Relaxed structures from a DFT study of interstitial H in amorphous In-Ga-Zn oxide (In:Ga:Zn = 1:1:4)

They can include metastable forms and reference structures, such as a clean host or a free molecule. Learned potentials proposed many of the starting structures, and made any amorphous part.

A periodic cell (Ga12HIn12O84Zn48, charge +1), relaxed in HSE06:
157
Lattice="12.5053 0 0 0 12.5053 0 0 0 12.5053" pbc="T T T"
O 0.533 7.797 0.111
O 1.222 1.877 0.317
Zn 11.148 7.359 0.418
Ga 3.708 5.169 0.649
In 7.821 5.476 0.56
O 9.931 5.682 0.571
Zn 3.628 8.423 0.594
O 5.212 10.958 0.646
O 5.527 8.001 0.767
Zn 1.201 9.445 0.839
O 10.55 12.162 0.774
Zn 6.647 9.646 0.855
O 1.801 5.27 1.063
Ga 7.492 1.658 1.243
O 6.035 2.756 1.158
O 0.565 11.178 1.176
In 10.873 1.774 1.31
Zn 1.2 3.48 1.44
Zn 1.448 0.382 1.602
O 8.995 2.588 1.725
O 3.303 0.62 2.098
O 2.406 8.393 2.096
O 11.821 3.524 2.197
Zn 1.147 6.806 2.156
In 5.104 12.152 2.248
Zn 10.73 5.112 2.311
O 11.678 6.842 2.313
O 4.32 5.238 2.425
O 7.095 5.863 2.417
Zn 5.951 4.096 2.544
Zn 5.487 6.974 2.478
O 6.991 0.563 2.704
O 12.312 0.841 2.739
O 7.083 9.701 2.686
In 11.479 11.382 2.701
O 1.917 3.246 3.389
O 11.981 9.444 3.428
Zn 8.838 3.224 3.625
O 9.606 11.207 3.627
Zn 3.064 1.7 3.656
Ga 11.016 7.887 3.679
O 9.188 8.048 3.709
Ga 8.513 9.758 3.802
Zn 3.026 4.842 3.93
O 9.6 4.982 3.907
In 12.417 2.725 4.02
O 6.948 3.37 4.024
Zn 8.182 6.318 3.971
Zn 2.938 8.174 3.951
Zn 8.687 0.316 4.078
O 4.901 7.916 4.093
O 9.984 1.767 4.191
O 1.815 6.451 4.168
Zn 5.817 9.621 4.163
O 5.075 11.392 4.151
Zn 6.261 1.555 4.299
O 4.572 2.293 4.737
Zn 0.577 9.662 5.022
O 2.542 0.39 5.229
O 11.383 6.897 5.18
O 2.549 9.602 5.238
Zn 3.56 11.23 5.26
O 12.245 4.416 5.43
O 7.456 10.025 5.383
Zn 5.872 4.068 5.521
O 6.923 5.905 5.475
O 12.331 11.392 5.465
O 7.421 0.7 5.631
O 4.168 5.161 5.569
Ga 0.58 6.236 5.555
Zn 10.32 4.973 5.748
Zn 5.154 6.917 5.792
O 12.428 1.756 5.857
Ga 0.903 0.222 6.07
Zn 10.481 1.721 6.057
Zn 3.688 1.748 6.31
O 0.669 8.186 6.373
O 9.968 9.343 6.462
Zn 10.754 11.114 6.598
In 6.54 11.68 6.697
O 9.536 3.292 6.813
Zn 11.216 7.953 6.877
Ga 8.252 9.186 6.934
O 2.299 2.989 6.961
O 4.671 10.838 7.001
O 9.799 0.277 7.148
Zn 0.368 3.441 7.058
Zn 3.017 4.77 7.067
Ga 7.753 6.244 7.079
O 9.572 6.276 7.101
O 6.367 3.208 7.234
O 1.213 5.655 7.28
O 7.016 7.895 7.288
In 2.416 8.804 7.285
O 4.267 7.82 7.357
In 7.982 1.839 7.465
O 1.464 0.123 7.831
H 6.859 4.347 8.005
O 7.345 10.293 8.086
O 4.105 1.196 8.163
Zn 3.431 11.81 8.186
O 11.41 10.88 8.44
O 6.879 0.335 8.52
Zn 2.166 1.799 8.495
O 7.061 5.242 8.47
In 5.58 9.149 8.51
O 12.041 2.915 8.731
Zn 5.081 3.197 8.678
Zn 10.225 3.547 8.654
O 2.376 10.298 8.747
O 11.769 7.532 8.808
O 3.872 4.752 8.882
Ga 0.774 6.459 8.915
Zn 10.016 6.692 9.01
Zn 3.959 6.688 9.069
In 10.373 0.223 9.172
O 2.176 7.641 9.211
Zn 0.635 11.429 9.157
O 9.13 1.978 9.329
O 9.135 8.393 9.413
Zn 5.332 0.679 9.742
Zn 7.464 11.232 9.814
O 9.86 5.026 9.869
In 10.933 9.456 9.914
O 5.274 7.704 10.01
O 5.433 10.771 10.005
O 2.051 2.422 10.233
O 5.977 2.507 10.249
Zn 7.883 5.238 10.172
O 1.023 5.317 10.342
O 9.363 11.347 10.314
O 12.1 0.32 10.412
Zn 2.68 4.251 10.362
Zn 1.925 9.224 10.391
In 0.073 2.332 10.71
Zn 7.904 2.103 10.811
O 0.22 10.174 10.772
O 3.96 0.288 11.122
Ga 8.566 8.466 11.197
O 7.581 6.898 11.449
Ga 4.36 11.05 11.526
O 8.052 3.955 11.627
Zn 10.098 4.304 11.683
Ga 5.552 7.003 11.662
O 10.284 8.629 11.83
Zn 2.961 1.717 11.91
Zn 5.578 3.385 11.895
Zn 1.506 6.382 11.857
O 3.002 9.807 11.879
O 7.766 9.975 11.865
O 11.052 2.726 11.962
O 3.516 6.686 12.026
Zn 12.066 11.626 12.002
O 3.584 3.66 12.06
O 7.793 0.74 12.193
Zn 8.946 11.645 12.217
O 5.699 5.312 12.426

A periodic cell (Ga12HIn12O84Zn48, charge -1), relaxed in r2SCAN:
157
Lattice="12.5053 0 0 0 12.5053 0 0 0 12.5053" pbc="T T T"
O 5.694 5.27 0
O 1.17 1.855 0.211
Zn 11.165 7.246 0.174
O 5.508 11.159 0.304
O 8.478 9.974 0.413
O 10.017 5.668 0.475
In 7.892 5.353 0.566
Zn 3.432 8.488 0.595
Ga 3.692 5.156 0.68
O 5.367 8.164 0.77
O 10.654 12.278 0.771
Zn 6.627 9.743 0.893
O 1.763 5.243 1.025
O 6.053 2.761 1.09
Ga 7.544 1.705 1.165
In 10.867 1.847 1.238
Zn 1.244 3.426 1.349
O 0.557 11.131 1.26
Zn 0.789 9.237 1.363
Zn 1.415 0.371 1.585
O 8.966 2.812 1.597
O 3.284 0.853 1.787
In 5.033 12.309 1.913
O 11.859 3.549 2.139
O 2.304 8.242 2.147
Zn 10.724 5.092 2.231
O 11.742 6.777 2.224
Zn 1.185 6.557 2.327
O 4.277 5.173 2.442
O 7.125 5.857 2.413
Zn 5.912 4.147 2.483
Zn 5.823 7.316 2.515
O 6.988 0.545 2.571
O 12.336 0.921 2.71
O 6.893 9.133 2.698
In 11.47 11.468 2.803
O 12.069 9.351 3.23
O 1.972 3.259 3.307
O 9.49 11.058 3.422
Zn 2.982 1.605 3.618
Zn 8.801 3.162 3.576
Ga 11.076 7.806 3.593
Ga 8.44 9.573 3.552
O 4.8 11.234 3.626
O 9.248 7.926 3.65
O 9.649 4.884 3.863
Zn 8.538 0.121 3.972
O 9.813 1.577 4.002
In 0.014 2.779 3.959
O 6.901 3.351 3.954
Zn 3.125 4.759 3.985
Zn 8.227 6.219 3.983
Zn 2.966 8.08 3.974
Zn 6.223 1.528 4.18
O 1.855 6.341 4.238
O 4.89 7.851 4.188
Zn 5.663 9.658 4.197
O 2.152 0.151 4.634
O 4.494 2.041 4.684
Zn 0.539 9.589 4.974
Zn 3.433 11.294 4.98
O 11.423 6.818 5.101
O 7.418 10 5.132
O 2.489 9.553 5.168
O 12.098 11.311 5.191
O 7.366 0.647 5.535
Zn 5.974 4.104 5.505
O 12.316 4.351 5.495
O 6.999 5.856 5.505
O 4.224 5.099 5.627
Ga 0.612 6.188 5.631
O 12.303 1.691 5.697
Zn 10.386 4.904 5.703
Ga 0.774 0.125 5.817
Zn 10.359 1.614 5.854
Zn 5.182 6.897 5.889
O 0.638 8.141 6.365
O 9.947 9.262 6.403
Zn 4.217 1.967 6.548
O 4.587 10.895 6.514
Zn 10.657 11.061 6.542
Ga 8.167 9.165 6.614
O 9.487 3.225 6.666
In 6.416 11.73 6.689
Zn 11.142 7.826 6.839
O 2.386 2.872 6.912
O 6.05 2.882 7.045
Zn 0.414 3.14 7.024
O 9.763 0.24 7.091
Zn 3.015 4.68 7.114
Ga 7.854 6.086 7.144
O 9.692 6.174 7.081
In 2.462 8.773 7.231
O 1.245 5.642 7.348
O 7.165 7.801 7.31
In 7.926 1.841 7.413
O 4.351 7.836 7.436
O 1.247 0.096 7.566
O 7.415 10.324 7.819
O 4.071 0.83 8.096
Zn 3.745 11.422 8.228
O 11.425 10.86 8.328
Zn 2.234 1.526 8.383
Zn 10.273 3.505 8.486
O 7.232 5.072 8.509
O 6.891 0.301 8.553
O 11.945 2.443 8.578
O 2.249 10.287 8.645
Zn 5.697 3.927 8.696
O 11.703 7.579 8.799
O 3.941 4.808 8.863
In 6.019 8.903 8.852
Ga 0.717 6.446 8.965
Zn 0.679 11.458 9.034
In 10.567 0.378 9.075
Zn 10.074 6.518 9.121
Zn 3.875 6.74 9.1
O 9.121 2.013 9.221
O 2.13 7.658 9.237
H 8.665 7.192 9.444
Zn 7.811 11.281 9.522
Zn 5.303 0.958 9.62
O 4.983 10.626 9.589
O 10.753 4.884 9.692
In 11.034 9.541 9.874
O 5.482 7.235 10.021
O 2.107 2.362 10.084
O 6.058 2.676 10.176
Zn 7.745 5.876 10.16
Zn 2.749 4.185 10.275
O 7.406 9.523 10.33
O 9.595 11.394 10.327
O 12.244 0.29 10.397
O 1.111 5.295 10.366
Zn 1.928 9.273 10.405
In 0.126 2.342 10.649
Zn 7.988 2.334 10.749
O 0.261 10.235 10.756
O 4.098 0.371 11.084
O 8.195 4.268 11.309
O 10.205 8.277 11.28
Ga 4.414 11.067 11.307
Zn 10.214 4.39 11.455
Ga 8.44 8.713 11.57
Zn 5.51 3.389 11.846
Ga 5.508 6.998 11.827
O 7.539 7.078 11.838
O 3.118 9.846 11.792
Zn 2.964 1.676 11.899
O 11.031 2.726 11.851
Zn 1.485 6.42 11.882
O 3.543 3.649 12.047
Zn 12.172 11.654 12.023
O 7.971 0.897 12.092
O 3.49 6.697 12.077
Zn 9.038 11.737 12.247
O 0.445 7.898 12.473

A periodic cell (Ga12HIn12O84Zn48, charge -1), relaxed in HSE06:
157
Lattice="12.5053 0 0 0 12.5053 0 0 0 12.5053" pbc="T T T"
O 1.179 1.836 0.222
Zn 11.139 7.239 0.185
O 5.505 11.17 0.302
O 8.473 9.959 0.387
O 9.984 5.667 0.505
In 7.862 5.399 0.557
Zn 3.434 8.498 0.585
Ga 3.684 5.157 0.671
O 5.369 8.174 0.753
O 10.665 12.268 0.763
Zn 6.629 9.752 0.881
O 1.758 5.229 1.016
O 6.115 2.804 1.079
Ga 7.551 1.69 1.176
In 10.894 1.825 1.24
O 0.553 11.129 1.262
Zn 1.237 3.415 1.357
Zn 0.777 9.235 1.36
Zn 1.422 0.362 1.598
O 9.006 2.725 1.63
O 3.294 0.834 1.814
In 5.022 12.282 1.923
O 2.298 8.247 2.132
O 11.857 3.535 2.159
Zn 10.722 5.08 2.246
O 11.735 6.767 2.236
Zn 1.181 6.56 2.308
O 4.266 5.142 2.425
O 7.123 5.869 2.41
Zn 5.919 4.155 2.484
Zn 5.838 7.343 2.496
O 6.955 0.544 2.577
O 12.321 0.907 2.715
O 6.908 9.137 2.683
In 11.462 11.461 2.781
O 12.054 9.354 3.232
O 1.964 3.241 3.318
O 9.489 11.053 3.395
Ga 8.45 9.564 3.544
Zn 2.99 1.597 3.634
Zn 8.812 3.14 3.584
Ga 11.075 7.803 3.592
O 9.253 7.921 3.645
O 4.751 11.157 3.575
O 9.64 4.872 3.876
Zn 8.537 0.106 3.985
In 0.018 2.773 3.964
O 6.905 3.363 3.962
Zn 3.118 4.761 3.968
Zn 8.227 6.211 3.985
Zn 2.967 8.089 3.952
O 9.798 1.558 4.058
Zn 6.246 1.54 4.197
O 1.851 6.342 4.225
O 4.889 7.847 4.166
Zn 5.686 9.649 4.196
O 2.14 0.146 4.641
O 4.506 1.984 4.701
Zn 0.537 9.598 4.971
Zn 3.425 11.285 4.953
O 11.427 6.826 5.101
O 7.433 9.984 5.115
O 2.485 9.544 5.163
O 12.101 11.313 5.212
Zn 6.001 4.115 5.523
O 12.314 4.356 5.489
O 7.005 5.877 5.528
O 7.368 0.637 5.559
O 4.229 5.08 5.611
Ga 0.612 6.195 5.617
O 12.311 1.7 5.694
Zn 10.383 4.897 5.712
Ga 0.771 0.131 5.823
Zn 10.372 1.612 5.891
Zn 5.162 6.883 5.857
O 0.64 8.145 6.359
O 9.938 9.267 6.413
O 4.59 10.93 6.494
Zn 4.222 1.983 6.56
Ga 8.162 9.188 6.614
Zn 10.668 11.056 6.558
O 9.482 3.213 6.697
In 6.394 11.766 6.721
Zn 11.141 7.835 6.83
O 2.395 2.881 6.923
Zn 0.424 3.152 7.016
O 9.776 0.233 7.121
O 6.07 2.886 7.055
Zn 3.02 4.688 7.107
O 9.69 6.173 7.08
Ga 7.854 6.117 7.166
In 2.461 8.774 7.208
O 1.258 5.661 7.327
O 7.182 7.829 7.338
In 7.936 1.84 7.426
O 4.336 7.835 7.394
O 1.231 0.116 7.573
O 7.397 10.347 7.802
O 4.072 0.835 8.104
Zn 3.751 11.424 8.217
O 11.412 10.835 8.349
Zn 2.238 1.534 8.385
Zn 10.272 3.481 8.518
O 7.215 5.103 8.518
O 6.893 0.316 8.559
O 11.967 2.479 8.582
O 2.246 10.294 8.603
Zn 5.703 3.935 8.701
O 11.717 7.578 8.792
O 3.94 4.817 8.858
Ga 0.746 6.473 8.939
In 6.026 8.917 8.852
Zn 0.666 11.452 9.012
In 10.541 0.343 9.096
Zn 10.105 6.505 9.102
Zn 3.88 6.751 9.061
O 9.121 1.984 9.241
O 2.141 7.683 9.21
H 8.684 7.185 9.45
Zn 7.813 11.279 9.514
Zn 5.296 0.973 9.627
O 4.982 10.63 9.584
O 10.688 4.865 9.737
In 11.063 9.519 9.885
O 5.43 7.301 10.023
O 2.087 2.371 10.089
O 6.059 2.685 10.18
Zn 7.797 5.841 10.171
Zn 2.738 4.193 10.267
O 1.118 5.329 10.339
O 7.413 9.522 10.306
O 9.59 11.377 10.333
O 12.219 0.29 10.385
Zn 1.962 9.306 10.37
In 0.114 2.326 10.633
O 0.276 10.234 10.747
Zn 7.976 2.314 10.76
O 4.094 0.374 11.085
O 10.205 8.278 11.271
Ga 4.42 11.078 11.304
O 8.181 4.252 11.352
Zn 10.196 4.364 11.505
Ga 8.441 8.712 11.541
Ga 5.49 7.014 11.809
O 7.531 7.086 11.81
O 3.126 9.86 11.782
Zn 2.955 1.689 11.883
O 11.077 2.733 11.882
Zn 5.523 3.413 11.852
Zn 1.479 6.421 11.88
O 3.554 3.658 12.033
Zn 12.18 11.649 12.017
O 7.959 0.88 12.103
O 3.478 6.703 12.087
Zn 9.042 11.73 12.25
O 5.687 5.3 12.492
O 0.42 7.878 12.493

A periodic cell (Ga12HIn12O84Zn48, charge -1), relaxed in r2SCAN:
157
Lattice="12.5053 0 0 0 12.5053 0 0 0 12.5053" pbc="T T T"
O 5.683 5.318 0.02
O 1.26 1.824 0.234
O 10.067 5.737 0.438
Ga 3.768 5.118 0.631
In 7.994 5.391 0.56
Zn 3.454 8.421 0.57
O 5.332 11.072 0.565
O 10.527 12.219 0.726
O 5.422 8.045 0.822
Zn 6.615 9.634 0.833
O 1.836 5.194 1.034
In 10.883 1.853 1.145
O 6.015 2.683 1.139
Ga 7.514 1.642 1.187
O 0.52 11.136 1.231
Zn 1.277 3.384 1.408
Zn 0.901 9.269 1.465
Zn 1.448 0.335 1.551
O 8.992 2.654 1.631
O 3.271 0.642 2.072
O 11.868 3.552 2.119
O 11.868 6.833 2.142
Zn 10.807 5.159 2.164
O 2.416 8.245 2.231
In 5.077 12.182 2.223
Zn 1.303 6.554 2.336
O 7.143 5.844 2.378
Zn 5.968 4.08 2.473
O 4.321 5.202 2.46
Zn 5.502 6.947 2.472
O 7.035 0.53 2.655
O 12.332 0.921 2.662
O 7.077 9.615 2.658
In 11.502 11.485 2.802
O 12.128 9.383 3.247
O 1.937 3.21 3.374
Zn 8.861 3.218 3.545
Ga 11.112 7.82 3.511
O 9.277 7.999 3.576
O 9.607 11.161 3.613
Ga 8.533 9.683 3.742
Zn 2.953 1.559 3.776
O 9.684 4.964 3.791
Zn 8.235 6.285 3.933
Zn 8.644 0.278 4.002
In 12.414 2.766 3.97
O 6.97 3.335 3.955
Zn 3.11 4.701 4.026
O 9.954 1.72 4.105
O 4.946 7.849 4.144
Zn 2.987 8.075 4.088
Zn 5.784 9.593 4.125
O 5.039 11.363 4.126
Zn 6.227 1.543 4.226
O 1.874 6.334 4.291
O 4.525 2.238 4.668
Zn 0.612 9.64 4.973
O 2.402 0.216 5.111
O 11.419 6.865 5.055
O 12.21 11.368 5.228
O 2.544 9.546 5.288
O 7.442 9.961 5.296
Zn 3.554 11.204 5.343
Zn 5.908 4.085 5.44
O 6.967 5.816 5.41
O 7.387 0.65 5.543
O 12.273 4.411 5.488
Zn 10.335 4.977 5.677
O 4.187 5.138 5.654
Ga 0.587 6.207 5.665
O 12.388 1.773 5.785
Zn 5.162 6.905 5.883
Ga 0.807 0.179 5.988
Zn 10.44 1.738 5.977
O 0.632 8.157 6.331
O 9.904 9.319 6.309
Zn 4.181 1.996 6.528
Zn 10.668 11.105 6.466
In 6.521 11.609 6.613
O 9.462 3.303 6.716
Zn 11.147 7.941 6.732
Ga 8.2 9.094 6.832
O 4.743 10.592 6.916
O 9.757 0.274 7.038
O 6.043 2.901 7.013
O 2.432 2.963 6.986
O 9.534 6.298 6.976
Zn 0.47 3.36 7.074
Ga 7.712 6.09 7.076
O 6.928 7.792 7.142
Zn 3.006 4.803 7.205
In 7.897 1.838 7.376
In 2.314 8.751 7.4
O 1.123 5.667 7.481
O 4.144 7.713 7.462
O 1.021 0.204 7.79
O 4.035 0.79 8.047
O 7.359 10.218 8.014
O 11.347 10.864 8.294
O 6.838 0.303 8.441
Zn 2.238 1.547 8.374
O 7.07 5.226 8.516
In 5.624 8.973 8.475
Zn 3.813 11.433 8.467
Zn 10.193 3.54 8.563
O 11.604 7.672 8.646
O 12.042 3.04 8.735
Zn 5.668 3.906 8.651
O 2.315 10.304 8.767
O 3.994 4.864 8.911
Zn 9.913 6.718 8.915
In 10.384 0.215 9.067
Ga 0.482 6.494 9.128
Zn 0.617 11.352 9.091
O 9.114 1.968 9.21
Zn 3.74 6.752 9.335
O 1.951 7.629 9.398
O 8.972 8.359 9.385
Zn 5.284 0.97 9.572
O 9.79 5.03 9.737
Zn 7.407 11.272 9.682
In 10.793 9.495 9.783
O 5.358 10.707 9.841
O 2.152 2.297 10.117
O 6.058 2.645 10.105
O 5.276 7.657 10.071
Zn 7.891 5.264 10.195
O 9.301 11.344 10.206
Zn 2.908 4.069 10.329
O 12.011 0.306 10.422
H 1.771 5.184 10.374
In 0.155 2.258 10.634
O 0.075 10.229 10.686
Zn 8.005 2.171 10.763
O 12.252 6.026 10.832
Zn 1.653 9.104 10.783
O 4.103 0.321 11.053
Ga 8.553 8.453 11.218
Zn 10.792 4.733 11.387
Ga 4.426 11.058 11.461
O 7.886 3.947 11.601
O 7.58 6.904 11.552
Ga 5.566 7.008 11.75
O 10.305 8.664 11.746
O 11.146 2.908 11.843
Zn 1.492 6.256 11.836
O 3.113 9.831 11.817
Zn 3.038 1.654 11.89
Zn 5.736 3.416 11.853
O 7.758 9.984 11.857
O 3.5 6.661 12.031
Zn 12.016 11.55 12.017
O 7.851 0.779 12.111
O 3.696 3.557 12.076
Zn 8.943 11.645 12.133
Zn 11.441 7.324 12.494
O 0.806 8.035 12.451

A periodic cell (Ga12HIn12O84Zn48, charge -1), relaxed in HSE06:
157
Lattice="12.5053 0 0 0 12.5053 0 0 0 12.5053" pbc="T T T"
O 5.682 5.331 0.01
O 1.267 1.814 0.245
O 10.064 5.732 0.449
In 7.996 5.414 0.549
Ga 3.769 5.122 0.62
Zn 3.447 8.421 0.558
O 5.324 11.076 0.557
O 10.529 12.229 0.724
O 5.412 8.044 0.813
Zn 6.601 9.637 0.839
O 1.84 5.19 1.032
O 6.026 2.689 1.132
Ga 7.51 1.636 1.191
In 10.891 1.858 1.15
O 0.509 11.139 1.225
Zn 1.275 3.379 1.411
Zn 0.894 9.275 1.474
Zn 1.443 0.336 1.562
O 9.002 2.616 1.64
O 3.264 0.622 2.101
O 11.87 3.546 2.142
Zn 10.814 5.158 2.173
O 11.869 6.838 2.151
O 2.412 8.251 2.224
In 5.059 12.173 2.211
Zn 1.306 6.557 2.33
O 4.323 5.199 2.445
O 7.152 5.843 2.362
Zn 5.974 4.082 2.46
Zn 5.505 6.942 2.46
O 7.003 0.527 2.649
O 12.309 0.915 2.665
O 7.088 9.571 2.655
In 11.476 11.487 2.755
O 12.117 9.399 3.249
O 1.942 3.2 3.38
Zn 8.86 3.207 3.545
Ga 11.12 7.826 3.517
O 9.289 7.995 3.587
O 9.599 11.151 3.573
Ga 8.539 9.671 3.731
Zn 2.962 1.548 3.798
O 9.683 4.954 3.796
Zn 8.237 6.274 3.925
Zn 8.627 0.258 3.997
In 12.436 2.769 3.975
O 6.963 3.338 3.95
Zn 3.116 4.706 4.017
O 9.919 1.698 4.121
O 4.947 7.84 4.138
Zn 2.991 8.081 4.075
Zn 5.797 9.584 4.119
O 5.009 11.325 4.079
Zn 6.236 1.545 4.235
O 1.876 6.332 4.287
O 4.532 2.217 4.689
Zn 0.611 9.657 4.976
O 2.393 0.212 5.136
O 11.431 6.871 5.056
O 2.541 9.539 5.282
O 7.455 9.965 5.287
Zn 3.55 11.197 5.322
O 12.212 11.368 5.268
O 6.976 5.816 5.419
Zn 5.922 4.08 5.45
O 12.279 4.415 5.487
O 7.378 0.631 5.554
Zn 10.342 4.972 5.676
O 4.192 5.128 5.652
Ga 0.593 6.212 5.662
O 12.382 1.779 5.772
Zn 5.162 6.895 5.873
Ga 0.799 0.188 6.003
Zn 10.434 1.727 5.976
O 0.639 8.16 6.329
O 9.903 9.316 6.326
Zn 4.183 2.006 6.548
Zn 10.671 11.101 6.487
In 6.531 11.604 6.63
O 9.451 3.284 6.727
Zn 11.156 7.943 6.735
Ga 8.196 9.097 6.818
O 4.76 10.605 6.896
O 6.062 2.899 7.024
O 2.429 2.966 7.003
O 9.54 6.286 6.98
O 9.756 0.272 7.055
Zn 0.467 3.363 7.075
Ga 7.721 6.094 7.079
O 6.94 7.793 7.141
Zn 3.007 4.802 7.206
In 7.902 1.826 7.381
In 2.317 8.748 7.387
O 1.133 5.683 7.474
O 4.148 7.731 7.458
O 0.981 0.241 7.806
O 7.352 10.203 8.01
O 4.031 0.792 8.062
O 11.326 10.856 8.318
O 6.84 0.297 8.439
Zn 2.24 1.545 8.384
O 7.08 5.243 8.522
In 5.63 8.961 8.472
Zn 3.83 11.423 8.452
Zn 10.179 3.531 8.571
O 11.616 7.667 8.65
O 12.039 3.074 8.74
Zn 5.687 3.92 8.654
O 2.305 10.321 8.706
O 4.003 4.871 8.905
Zn 9.931 6.715 8.911
In 10.362 0.197 9.077
Ga 0.499 6.498 9.129
Zn 0.608 11.341 9.064
O 9.107 1.954 9.217
Zn 3.738 6.759 9.335
O 1.955 7.648 9.391
O 8.992 8.354 9.408
Zn 5.283 0.982 9.575
O 9.791 5.032 9.745
Zn 7.404 11.265 9.673
In 10.802 9.481 9.791
O 5.349 10.695 9.833
O 2.123 2.312 10.123
O 6.061 2.653 10.108
O 5.281 7.658 10.068
Zn 7.9 5.275 10.201
O 9.287 11.339 10.213
Zn 2.911 4.072 10.316
H 1.784 5.221 10.324
O 11.975 0.322 10.422
In 0.132 2.257 10.612
O 0.075 10.238 10.675
Zn 8 2.18 10.771
O 12.263 6.026 10.831
Zn 1.641 9.106 10.793
O 4.099 0.32 11.052
Ga 8.566 8.461 11.231
Zn 10.797 4.739 11.39
Ga 4.421 11.062 11.453
O 7.888 3.961 11.613
O 7.583 6.917 11.559
Ga 5.566 7.015 11.746
Zn 1.491 6.256 11.841
O 10.316 8.669 11.752
O 3.113 9.836 11.807
Zn 3.024 1.664 11.872
O 11.184 2.922 11.869
Zn 5.738 3.427 11.857
O 7.771 9.975 11.884
O 3.499 6.66 12.026
Zn 12.018 11.562 12.005
O 7.845 0.782 12.116
O 3.697 3.567 12.065
Zn 8.934 11.652 12.137
Zn 11.444 7.323 12.495
O 0.806 8.039 12.456

A periodic cell (Ga12HIn12O84Zn48, charge -1), relaxed in r2SCAN:
157
Lattice="12.5053 0 0 0 12.5053 0 0 0 12.5053" pbc="T T T"
O 1.11 1.882 0.279
O 0.548 7.832 0.336
Zn 11.181 7.337 0.483
In 7.812 5.51 0.61
O 9.941 5.732 0.588
Zn 3.521 8.567 0.604
O 5.341 11.064 0.639
Ga 3.666 5.189 0.691
O 5.456 8.064 0.781
O 10.586 12.189 0.791
Zn 6.653 9.672 0.852
O 1.766 5.273 1.067
O 5.96 2.693 1.178
Ga 7.543 1.741 1.25
In 10.825 1.802 1.29
O 0.566 11.198 1.318
Zn 1.155 3.484 1.386
Zn 0.916 9.353 1.494
Zn 1.402 0.446 1.691
O 8.979 2.776 1.716
O 3.26 0.962 1.87
In 5.07 0.017 1.987
O 11.781 3.569 2.163
Zn 1.169 6.73 2.243
O 2.459 8.36 2.209
Zn 10.645 5.107 2.34
O 11.693 6.768 2.417
O 4.291 5.257 2.478
O 7.074 5.852 2.48
Zn 5.525 7.051 2.504
Zn 5.892 4.088 2.554
O 7.037 0.612 2.679
O 12.247 0.946 2.749
O 7.138 9.386 2.65
In 11.474 11.472 2.887
O 1.853 3.317 3.341
O 12.108 9.378 3.334
O 9.549 11.106 3.641
Zn 2.983 1.756 3.68
Zn 8.78 3.208 3.683
O 4.915 11.409 3.711
O 9.25 7.944 3.794
Ga 11.08 7.85 3.767
Ga 8.495 9.619 3.819
Zn 2.961 4.825 3.923
Zn 5.701 9.742 3.865
In 12.394 2.822 4.013
O 6.882 3.363 4.039
O 9.59 4.953 3.977
Zn 8.558 0.188 4.094
O 9.83 1.659 4.136
Zn 8.144 6.271 4.07
O 4.965 7.963 4.137
Zn 3.008 8.14 4.069
O 1.827 6.46 4.221
Zn 6.212 1.521 4.314
O 2.022 0.291 4.551
O 4.493 2.247 4.722
Zn 3.403 11.492 4.846
Zn 0.664 9.707 5.022
O 2.623 9.736 5.146
O 11.448 6.958 5.333
O 7.378 9.861 5.346
O 12.141 11.377 5.274
Zn 5.821 4.16 5.514
O 12.246 4.429 5.522
O 6.839 5.907 5.536
O 7.291 0.503 5.605
O 3.869 4.837 5.716
Ga 0.653 6.284 5.674
O 12.286 1.793 5.813
Zn 10.349 5.036 5.806
Ga 0.765 0.236 5.863
Zn 10.344 1.757 5.991
Zn 5.533 7.741 6.039
H 3.888 5.795 6.082
O 0.849 8.297 6.406
O 10.009 9.332 6.408
O 4.391 12.206 6.379
Zn 4.54 1.69 6.574
Zn 10.649 11.163 6.57
In 6.271 11.42 6.683
O 9.369 3.284 6.76
O 3.918 7.096 6.912
Zn 11.45 8.194 6.938
Ga 8.295 9.146 6.898
O 6.087 2.92 7.032
O 9.737 0.304 7.128
Zn 0.299 3.302 7.14
O 9.485 6.181 7.146
O 4.926 9.597 7.147
Ga 7.667 6.034 7.187
In 2.792 8.917 7.203
Zn 2.648 4.249 7.263
In 7.854 1.725 7.395
O 1.176 5.69 7.37
O 7.093 7.819 7.375
O 1.347 0.266 7.614
O 7.541 10.359 8.048
Zn 3.274 12.009 7.959
Zn 2.091 2.068 8.236
O 3.871 1.343 8.357
O 11.432 10.937 8.363
O 6.654 0.323 8.476
Zn 10.028 3.582 8.613
O 6.941 5.199 8.616
O 2.403 10.479 8.65
O 11.75 2.659 8.722
Zn 5.561 3.815 8.705
Zn 3.95 6.634 8.829
O 11.789 7.643 8.825
O 3.812 4.708 8.861
Ga 0.865 6.639 8.93
In 5.969 9.092 8.884
Zn 10.033 6.758 8.954
In 10.472 0.395 9.126
Zn 0.666 11.507 9.065
O 2.293 7.801 9.169
O 8.979 1.979 9.271
O 9.117 8.433 9.462
Zn 5.216 0.98 9.703
Zn 7.574 11.52 9.68
O 9.876 5.083 9.853
In 10.938 9.559 9.907
O 5.254 7.511 9.972
O 1.99 2.413 10.17
O 6.034 2.686 10.241
Zn 7.89 5.356 10.207
O 5.777 10.723 10.179
Zn 2.027 9.387 10.334
O 9.416 11.476 10.281
O 12.161 0.27 10.438
Zn 2.649 4.234 10.356
O 1.073 5.465 10.357
In 0.046 2.3 10.73
O 0.274 10.204 10.735
Zn 7.903 2.197 10.835
O 4.114 0.393 11.222
Ga 8.651 8.477 11.294
O 7.56 6.97 11.53
Ga 4.542 11.129 11.497
O 8.078 4.037 11.654
Zn 10.108 4.37 11.67
Ga 5.451 7.006 11.717
O 3.23 9.856 11.728
O 10.41 8.59 11.808
Zn 2.905 1.711 11.928
O 10.95 2.721 11.906
Zn 5.513 3.396 11.92
Zn 1.497 6.509 11.889
O 3.53 3.677 12.082
O 3.485 6.738 12.109
O 7.979 9.984 12.065
Zn 12.153 11.572 12.06
O 7.876 0.825 12.209
Zn 8.999 11.687 12.216
O 5.664 5.316 12.496
